Relaxed structures: amorphous Sn42In27Zn25Ga6 oxide

A learned potential made each cell by melting and quenching, and DFT then relaxed it at 0 K.

A cell of the glass, with its volume free (Ga2In10O60Sn16Zn10), relaxed in r2SCAN+rVV10:
98
Lattice="10.7175 0 0 0 10.7175 0 0 0 10.7175" pbc="T T T"
O 5.027 1.023 0.149
In 8.744 0.24 0.323
Ga 0.423 2.642 0.289
In 6.073 2.83 0.322
In 4.571 5.694 0.431
O 4.614 8.919 0.398
Sn 10.131 8.067 0.456
Sn 6.542 8.257 0.473
O 2.244 2.899 0.638
Sn 9.231 5.082 0.644
O 1.295 8.718 0.724
O 10.649 0.985 0.97
O 2.754 0.031 1.088
O 7.669 1.792 1.321
O 8.234 7.569 1.391
O 10.597 6.333 1.498
O 10.097 3.543 1.679
O 4.987 4.078 1.81
O 9.651 9.604 1.809
Sn 4.679 10.47 1.774
O 6.643 9.679 1.979
O 5.658 6.755 2.067
Sn 1.028 10.46 2.108
O 7.922 4.746 2.279
In 2.901 2.812 2.594
Sn 8.519 2.814 2.802
O 4.541 1.358 2.904
Sn 8.286 8.789 3.139
O 3.943 9.053 3.147
O 1.796 4.484 3.349
Sn 6.119 4.951 3.256
O 1.612 1.242 3.386
In 0.332 6.02 3.505
Ga 5.089 7.733 3.624
O 0.92 9.158 3.604
O 6.748 3.065 3.932
O 9.486 7.424 4.198
O 9.486 1.978 4.261
O 4.6 5.969 4.331
O 6.774 8.134 4.301
Zn 2.567 8.439 4.409
O 3.897 3.291 4.46
O 8.845 9.87 4.719
O 6.513 0.281 4.849
Sn 5.104 1.659 4.814
O 1.846 6.658 4.891
O 9.897 5.02 4.965
Sn 2.753 4.827 5.098
O 7.068 5.474 5.083
In 1.693 0.98 5.428
Zn 10.285 3.262 5.495
In 10.619 9.071 5.534
O 3.675 0.596 5.848
Zn 8.756 0.846 5.788
O 4.696 8.324 5.777
Zn 7.301 3.662 5.886
Sn 8.728 6.406 5.873
O 1.45 3.127 5.976
Sn 6.615 9.401 6.027
O 1.954 9.374 6.051
O 5.789 2.588 6.417
In 5.421 6.406 6.385
O 10.707 0.393 6.536
O 8.783 2.704 6.759
O 3.745 5.047 6.9
O 7.257 7.58 6.945
O 9.94 7.683 7.014
Sn 3.598 9.635 7.169
O 8.02 10.315 7.216
O 6.249 4.964 7.627
O 5.473 10.068 7.633
O 8.798 5.217 7.668
O 1.271 5.314 7.933
Sn 5.002 3.46 8.011
In 1.514 3.322 8.079
O 3.37 2.361 8.214
Zn 10.402 6.155 8.338
O 3.483 7.928 8.286
Zn 8.688 8.821 8.295
Zn 2.876 6.146 8.415
Zn 10.631 0.321 8.523
Zn 6.767 0.392 8.644
Sn 8.564 3.177 8.719
O 6.598 2.342 8.917
Zn 7.361 5.947 8.9
O 2.701 10.248 8.972
O 9.001 1.297 9.261
O 1.006 1.755 9.294
O 10.066 9.399 9.591
O 10.252 3.904 9.803
O 4.676 4.043 9.904
O 9.351 6.659 9.908
O 6.066 6.764 10.012
O 7.421 9.606 9.952
In 3.06 1.338 10.068
Sn 2.883 8.598 10.173
O 7.688 4.309 10.258
O 2.864 6.559 10.414

A cell of the glass, with its volume free (Ga3In11O62Sn16Zn9), relaxed in r2SCAN+rVV10:
101
Lattice="10.9401 0 0 0 10.9401 0 0 0 10.9401" pbc="T T T"
Sn 0.166 7.127 0.081
Sn 7.973 9.349 0.127
O 6.118 4.205 0.182
O 1.718 8.417 0.328
O 8.783 2.837 0.478
O 9.059 0.174 0.778
In 4.759 2.772 0.845
O 9.842 8.667 0.751
O 4.148 9.211 0.76
O 3.677 1.011 1.225
O 0.325 3.603 1.291
Sn 9.465 4.563 1.597
O 1.297 10.9 1.619
In 5.472 10.573 1.744
O 5.416 6.669 1.813
O 3.547 4.17 1.886
O 10.632 6.305 1.877
Ga 2.818 8.699 1.906
O 6.328 1.611 1.98
Sn 8.305 1.636 1.984
Sn 10.446 10.139 1.987
O 7.244 9.195 2.132
O 7.878 5.405 2.524
Zn 1.787 3.683 2.637
Ga 3.958 5.797 2.635
O 2.607 7.107 2.71
Zn 7.061 7.2 2.762
Zn 2.701 0.615 2.901
O 9.056 3.147 3.122
O 9.451 0.474 3.241
O 3.718 9.923 3.23
O 0.342 9.007 3.369
O 1.976 2.072 3.745
In 0.651 6.943 3.687
O 1.101 4.961 3.882
In 7.375 3.919 4.043
Zn 7.871 9.695 4.096
O 4.333 5.836 4.399
O 6.302 10.868 4.354
O 5.62 2.941 4.465
O 7.762 7.76 4.452
Ga 4.69 10.059 4.856
Zn 9.872 1.187 5.101
Zn 0.296 9.515 5.279
Zn 3.433 7.219 5.397
O 9.243 10.108 5.397
O 1.639 7.847 5.488
O 6.965 5.202 5.609
O 10.355 6.561 5.578
O 0.941 0.366 5.746
O 4.118 0.695 5.667
Sn 2.41 1.764 5.666
O 8.084 2.304 5.67
O 4.858 8.51 5.711
In 4.809 4.447 5.849
In 0.936 4.601 5.845
Sn 6.171 1.484 5.853
O 10.649 2.961 5.893
Sn 8.398 6.524 5.86
O 2.836 3.667 5.989
O 4.29 6.2 7.098
O 6.648 0.069 7.236
O 5.378 2.861 7.152
Sn 9.233 3.048 7.308
In 8.586 10.033 7.33
In 0.613 7.451 7.375
O 10.924 9.422 7.38
O 9.023 5.137 7.462
In 5.677 7.748 7.47
O 7.856 7.717 7.461
O 9.771 0.974 7.583
O 2.105 1.664 7.669
O 1.291 5.454 7.666
Sn 0.722 0.252 7.936
O 2.392 7.786 8.481
Zn 3.496 2.425 8.69
O 7.88 2.543 8.688
Sn 3.009 5.848 8.713
O 5.119 9.155 8.82
O 10.534 3.034 8.944
In 6.115 3.543 9.024
O 6.637 5.684 8.951
Zn 5.836 0.108 9.052
O 4.004 4.232 9.117
Sn 8.58 6.292 9.097
O 10.27 7.397 9.151
O 8.584 10.177 9.346
O 2.675 10.571 9.353
In 9.225 1.335 9.83
O 5.032 1.811 9.777
O 0.271 0.503 9.914
Sn 3.441 8.78 9.866
O 4.199 6.843 10.105
Sn 0.652 3.92 10.289
O 1.553 5.686 10.336
O 2.227 2.654 10.421
O 9.69 5.331 10.594
O 7.538 7.38 10.635
O 6.438 10.575 10.849
Sn 2.049 0.737 10.872
Sn 5.881 6.156 10.882

A cell of the glass, with its volume free (Ga2In10O60Sn16Zn10), relaxed in r2SCAN+rVV10:
98
Lattice="10.7427 0 0 0 10.7427 0 0 0 10.7427" pbc="T T T"
Sn 6.787 7.791 0.039
Sn 3.106 4.532 0.246
O 5.174 6.551 0.234
Zn 6.299 4.79 0.436
O 9.122 1.769 0.596
Sn 9.49 6.152 0.731
O 0.981 0.116 0.842
O 1.902 3.062 0.759
O 0.567 7.294 0.79
Zn 0.027 3.018 1.036
Zn 2.525 1.244 1.104
Sn 5.066 10.464 1.244
O 7.617 6.296 1.42
O 9.463 9.563 1.374
O 7.318 3.646 1.688
O 3.031 5.797 1.713
O 6.242 8.656 1.795
O 6.843 0.481 1.903
O 3.632 9.2 2.063
In 4.501 7.282 2.222
In 0.614 9.148 2.151
O 4.104 1.182 2.363
Sn 8.073 1.975 2.445
O 10.177 5.729 2.529
Zn 1.386 6.01 2.558
O 9.988 2.826 2.82
In 7.889 9.509 2.786
Zn 7.174 5.09 3.013
O 5.403 5.698 3.193
O 1.588 7.72 3.495
O 1.313 10.519 3.552
O 9 0.506 3.787
O 1.364 4.338 3.783
In 4.923 1.864 4.122
Sn 10.145 4.501 4.108
In 0.222 1.336 4.24
O 6.948 2.441 4.205
In 3.025 9.577 4.186
O 8.906 8.487 4.286
O 4.376 7.989 4.519
O 6.696 9.929 4.602
O 8.211 4.881 4.668
O 4.093 3.615 4.958
In 4.686 5.698 5.097
O 4.178 0.254 5.27
Ga 2.253 3.895 5.343
Zn 8.662 6.905 5.32
Ga 1.408 7.086 5.271
O 9.886 2.896 5.356
O 10.579 6.1 5.389
O 1.773 2.077 5.542
Sn 8.574 10.171 5.615
O 2.718 5.813 5.806
Sn 5.656 8.782 5.899
Sn 7.933 2.968 5.951
O 6.248 6.753 6.008
O 1.925 8.681 6.03
O 10.538 0.462 6.254
O 7.881 1.088 6.656
Zn 3.309 1.371 6.654
O 9.848 8.838 6.652
O 6.379 3.749 6.979
O 7.312 9.26 7.046
O 1.154 4.164 7.053
O 8.558 6.276 7.196
Sn 0.789 9.748 7.241
In 0.233 2.311 7.271
Zn 10.333 5.335 7.362
O 4.497 8.808 7.526
O 9.147 3.583 7.663
Zn 2.847 4.87 7.806
Sn 6.741 5.677 7.771
O 2.294 0.182 7.89
O 3.489 2.981 7.857
O 5.063 0.856 8.021
O 4.727 5.495 8.059
In 8.886 8.096 8.319
O 0.105 6.888 8.379
In 6.989 0.114 8.456
Sn 5.291 2.872 8.631
O 6.612 7.404 8.819
Zn 4.512 7.205 8.941
Sn 3.877 10.144 8.93
O 10.317 1.713 9.172
O 0.462 9.367 9.232
O 8.624 10.038 9.327
O 6.991 2.027 9.395
O 7.319 4.668 9.495
Sn 8.7 3.091 9.605
O 2.326 5.662 9.562
Sn 1.36 7.517 9.718
O 3.136 8.383 9.722
O 5.789 9.632 10.137
O 8.769 7.573 10.312
Sn 10.062 0.044 10.471
O 4.78 3.626 10.486
O 3.831 0.544 10.568
O 9.953 4.409 10.597

A cell of the glass, with its volume free (Ga2In10O59Sn16Zn9), relaxed in r2SCAN+rVV10:
96
Lattice="10.697 0 0 0 10.697 0 0 0 10.697" pbc="T T T"
O 6.169 0.832 0.073
Zn 0.227 8.938 0.164
O 7.339 6.452 0.296
O 3.434 10.075 0.383
O 0.426 0.236 0.495
O 1.665 7.629 0.511
In 7.046 2.637 0.789
Ga 8.953 5.714 0.843
O 9.127 9.499 0.8
O 3.467 1.981 0.916
Sn 4.948 5.437 0.915
In 7.338 8.523 1.008
O 4.9 7.383 1.379
Sn 4.712 0.45 1.484
O 2.973 5.187 1.497
Sn 2.157 3.309 1.707
O 10.028 6.931 1.741
O 8.79 1.602 1.974
O 8.381 4.425 2.173
Sn 1.406 6.525 2.168
O 5.996 9.684 2.241
O 0.593 4.54 2.293
Zn 10.202 10.576 2.312
O 5.959 1.81 2.437
O 5.68 4.527 2.508
O 0.777 1.874 2.606
Sn 9.85 3.111 2.768
Zn 7.406 0.485 2.941
O 7.303 7.275 2.891
O 2.994 7.819 3.215
Sn 5.104 8.049 3.269
O 3.819 0.242 3.354
O 2.93 2.907 3.537
O 8.72 9.765 3.52
O 0.973 10.021 3.649
In 9.265 7.756 3.665
In 4.936 2.98 3.84
Sn 6.985 5.382 3.783
Sn 2.073 1.003 3.995
O 0.57 7.054 4.024
O 5.348 6.399 4.416
O 9.869 3.266 4.728
O 7.347 1.145 4.758
Sn 1.854 8.499 4.763
O 8.638 5.906 4.856
O 5.675 9.023 4.931
O 6.494 3.804 5
Zn 10.554 5.085 5.328
Zn 4.723 10.635 5.306
O 1.669 4.727 5.546
In 7.685 9.906 5.478
O 4.599 1.885 5.671
O 2.881 10.091 5.701
O 1.458 1.721 5.759
O 8.959 8.305 5.91
O 3.043 7.417 6.067
Zn 5.038 7.324 6.177
O 9.684 0.163 6.269
Sn 10.253 2.049 6.31
Sn 6.62 2.141 6.322
O 0.815 8.67 6.546
Sn 8.322 6.572 6.843
O 6.343 0.056 6.903
Zn 3.069 2.016 6.925
Sn 2.744 5.578 6.88
O 8.457 2.696 7.017
O 4.7 5.489 7.039
O 9.824 5.295 7.215
O 6.666 7.622 7.17
Sn 2.356 9.492 7.625
Sn 9.874 9.373 7.651
O 3.069 3.605 8.04
O 0.086 2.931 8.096
O 5.965 2.354 8.173
O 7.335 5.154 8.233
O 2.631 0.685 8.292
O 3.802 8.514 8.443
O 9.186 7.628 8.485
Sn 8.926 3.858 8.627
In 5.149 4.174 8.572
O 1.655 5.708 8.623
Zn 10.654 6.474 8.845
O 8.659 10.513 8.81
In 6.541 0.01 8.938
Ga 1.47 3.861 8.973
O 0.753 9.369 8.969
In 6.443 7.001 9.129
O 4.578 6.169 9.764
O 9.831 5.082 10.037
O 6.184 8.869 9.965
O 8.571 2.528 10.08
In 2.135 0.904 10.292
Zn 9.387 0.696 10.396
In 3.64 8.118 10.446
O 1.353 2.999 10.558
O 5.673 3.903 10.585

A cell of the glass, with its volume free (Ga2In10O60Sn16Zn10), relaxed in r2SCAN+rVV10:
98
Lattice="10.6972 0 0 0 10.6972 0 0 0 10.6972" pbc="T T T"
O 5.232 1.174 0.071
O 3.608 6.662 0.075
O 0.095 9.87 0.265
Zn 8.492 2.162 0.445
Sn 6.058 10.055 0.4
O 10.181 4.687 0.495
In 2.831 8.602 0.454
Sn 0.987 0.97 0.743
Sn 5.479 6.317 0.679
Zn 2.869 4.091 0.784
O 4.776 4.246 0.769
O 9.004 7.641 0.892
O 7.751 0.289 1.137
O 7.152 5.473 1.245
Sn 10.538 6.36 1.418
O 5.883 8.223 1.372
Zn 3.999 1.426 1.611
O 2.203 2.419 1.705
O 2.381 10.322 1.71
In 9.338 9.608 1.775
O 7.572 2.705 2.018
O 1.726 5.375 2.053
O 10.303 0.823 2.208
Sn 6.173 4.115 2.311
O 5.35 10.625 2.352
O 3.117 7.946 2.516
O 0.15 8.244 2.643
O 4.861 5.907 2.791
Zn 1.107 3.614 2.91
Sn 6.95 1.033 3.024
O 5.128 2.435 3.043
O 9.802 5.629 3.128
In 4.961 8.769 3.233
Sn 1.756 9.268 3.439
Sn 2.986 6.064 3.539
O 8.104 10.023 3.51
Zn 10.003 1.278 4.008
O 6.885 4.656 4.139
O 2.515 4.165 4.274
Zn 10.331 7.088 4.273
O 10.676 3.079 4.42
O 3.438 9.813 4.431
O 8.138 1.993 4.456
Zn 4.053 3.1 4.494
In 8.861 4.256 4.525
O 0.449 10.393 4.507
O 1.678 7.345 4.599
O 6.235 8.063 4.626
Zn 6.068 6.189 4.919
O 6.192 0.302 5.236
Sn 7.648 9.271 5.317
O 4.014 6.215 5.357
O 9.061 7.824 5.576
O 10.203 5.484 5.741
O 5.234 2.857 5.934
In 4.116 0.203 6.089
In 1.019 4.098 6.07
Sn 7.037 1.996 6.179
O 8.95 10.672 6.246
In 2.666 7.581 6.512
Sn 0.325 10.456 6.498
O 8.042 3.674 6.601
O 1.982 0.796 6.657
O 2.815 3.678 6.933
O 0.736 8.542 6.855
In 4.556 4.729 6.987
O 6.352 6.02 6.961
O 4.077 9.031 7.074
Sn 10.052 6.936 7.154
O 7.088 9.002 7.25
O 1.201 6.142 7.616
O 0.276 3.042 7.773
O 4.216 1.149 7.958
O 7.13 1.185 8.045
O 3.789 6.463 8.075
In 5.507 7.841 8.09
Sn 8.325 10.284 8.229
In 2.253 2.241 8.299
Sn 7.383 4.717 8.264
O 10.337 10.639 8.424
O 9.177 5.66 8.521
O 5.601 3.888 8.608
O 9.482 8.201 8.692
Zn 3.455 10.299 8.869
Zn 5.556 2.048 9.118
O 2.157 8.796 9.133
Sn 2.244 6.147 9.35
Ga 0.358 9.067 9.368
O 8.239 3.39 9.538
Sn 10.237 3.818 9.457
O 6.628 6.671 9.551
O 1.942 4.201 9.745
O 7.527 9.376 9.839
O 2.291 0.958 9.903
O 4.673 9.163 9.907
Ga 8.213 7.558 9.977
O 10.314 2.062 10.462
O 0.957 7.174 10.577

A cell of the glass, with its volume free (Ga3In11O62Sn16Zn9), relaxed in r2SCAN+rVV10:
101
Lattice="10.8128 0 0 0 10.8128 0 0 0 10.8128" pbc="T T T"
O 7.388 5.677 0.046
Sn 3.329 8.887 0.012
In 5.409 0.348 0.074
O 10.703 3.906 0.113
O 10.167 6.832 0.11
O 0.599 1.212 0.507
O 4.32 7.068 0.51
Sn 2.58 1.632 0.575
O 1.383 8.348 0.577
Sn 3.387 5.224 0.973
O 9.594 9.617 1.028
O 9.046 1.712 1.326
O 6.949 7.864 1.396
O 4.463 1.714 1.475
O 2.398 3.489 1.542
O 6.739 0.131 1.704
O 1.659 5.925 1.827
O 6.926 3.652 1.887
Zn 8.067 5.373 1.875
O 3.829 9.375 1.931
Sn 0.163 7.352 1.985
Sn 0.571 4.223 2.175
Sn 8 9.388 2.243
Sn 10.72 0.738 2.387
O 2.152 0.854 2.439
O 9.896 5.542 2.474
In 5.086 7.818 2.521
Sn 7.429 1.824 2.574
O 4.314 5.672 2.755
O 0.077 2.595 3.221
O 9.411 8.106 3.195
O 8.827 0.102 3.327
Sn 3.805 1.524 3.389
Zn 2.574 9.533 3.414
O 0.602 10.033 3.472
In 5.662 4.393 3.689
O 1.279 7.702 3.742
O 6.71 8.732 3.751
O 5.639 2.3 3.892
O 7.499 5.437 3.881
O 8.202 2.318 4.333
O 1.199 4.901 4.39
O 4.058 8.039 4.364
In 2.908 6.265 4.482
In 8.058 7.303 4.615
O 2.973 2.779 4.659
O 3.717 10.796 4.661
Zn 8.479 4.102 4.975
Sn 0.021 8.8 4.978
In 0.936 2.736 5.255
Sn 8.562 0.517 5.351
O 10.568 0.981 5.437
O 4.73 5.204 5.392
O 6.59 0.195 5.543
In 5.465 9.205 5.539
O 9.937 7.006 5.787
O 9.014 9.346 5.783
Zn 6.12 2.037 5.977
O 9.997 3.964 6.108
Zn 3.656 3.749 6.266
Sn 0.472 5.54 6.311
O 2.011 6.853 6.343
O 6.836 7.556 6.285
O 7.099 3.679 6.447
Ga 3.366 0.471 6.51
O 0.915 9.583 6.598
O 1.802 4.059 6.894
O 1.831 1.292 7.039
O 4.496 1.876 7.046
O 4.059 9.655 7.032
In 6.244 5.546 7.103
O 8.746 1.129 7.243
Zn 2.516 8.523 7.185
Sn 0.003 0.57 7.469
In 8.676 7.857 7.538
Zn 8.674 3.074 7.583
O 4.599 4.332 7.932
O 8.21 5.859 7.998
O 0.146 5.651 8.429
O 10.688 2.476 8.501
O 5.516 6.834 8.637
O 10.457 8.393 8.704
Ga 4.514 2.693 8.804
In 1.36 3.869 8.953
Zn 4.027 5.781 9.115
O 2.626 8.073 9.074
O 9.968 0.172 9.344
O 7.909 8.59 9.408
O 2.835 2.577 9.614
O 8.331 3.288 9.593
Sn 0.941 7.153 9.666
O 5.901 1.982 9.755
In 9.181 5.27 9.776
O 2.287 5.541 9.982
Ga 9.521 9.327 10.034
Sn 9.83 2.059 10.31
Sn 6.417 7.488 10.269
O 5.315 9.207 10.272
O 3.27 0.039 10.365
O 4.738 4.431 10.6
Zn 6.538 3.703 10.686
